Relaxed structures from a DFT study of gaseous Zn(NHtBu); name: (tert-butylamido)zinc

They can include metastable forms and fragments. An ion may have rearranged or come apart. Learned potentials proposed many of the starting structures.

The neutral form of Zn(NHtBu) (4 C, 10 H, 1 N and 1 Zn atoms, doublet), relaxed in ωB97X-D3(BJ):
16
pbc="F F F"
Zn -0.004 -2.53 1.593
C -1.035 0.809 0.678
C -0.024 -0.096 -0.048
C 0.021 0.282 -1.538
C 1.367 0.093 0.567
N -0.383 -1.514 0.063
H -1.065 0.564 1.753
H -2.048 0.659 0.27
H -0.78 1.877 0.572
H 0.75 -0.349 -2.068
H -0.966 0.128 -2.004
H 0.299 1.34 -1.676
H 2.098 -0.565 0.072
H 1.71 1.135 0.469
H 1.355 -0.147 1.646
H -1.295 -1.684 -0.348

The cation of Zn(NHtBu) (4 C, 10 H, 1 N and 1 Zn atoms, charge +1, singlet), relaxed in ωB97X-D3(BJ):
16
pbc="F F F"
Zn 0.121 -2.142 1.636
C -1.057 0.769 0.668
C -0.03 -0.094 -0.069
C 0.031 0.287 -1.564
C 1.355 0.042 0.562
N -0.369 -1.535 -0.036
H -1.09 0.508 1.743
H -2.066 0.625 0.252
H -0.808 1.838 0.59
H 0.766 -0.334 -2.096
H -0.953 0.148 -2.035
H 0.313 1.345 -1.666
H 2.099 -0.586 0.049
H 1.717 1.08 0.572
H 1.321 -0.247 1.651
H -1.35 -1.703 -0.257

The anion of Zn(NHtBu) (4 C, 10 H, 1 N and 1 Zn atoms, charge -1, singlet), relaxed in ωB97X-D3(BJ):
16
pbc="F F F"
Zn -2.572 -0.351 -1.995
C 0.989 1.171 -0.164
C -0.002 -0.014 -0.103
C -1.089 0.313 0.933
C 0.771 -1.266 0.375
N -0.646 -0.237 -1.38
H 1.777 0.966 -0.91
H 0.456 2.081 -0.483
H 1.481 1.365 0.809
H -1.804 -0.522 1.006
H -1.652 1.206 0.619
H -0.657 0.498 1.933
H 1.554 -1.529 -0.357
H 1.259 -1.115 1.358
H 0.079 -2.12 0.447
H 0.055 -0.448 -2.088
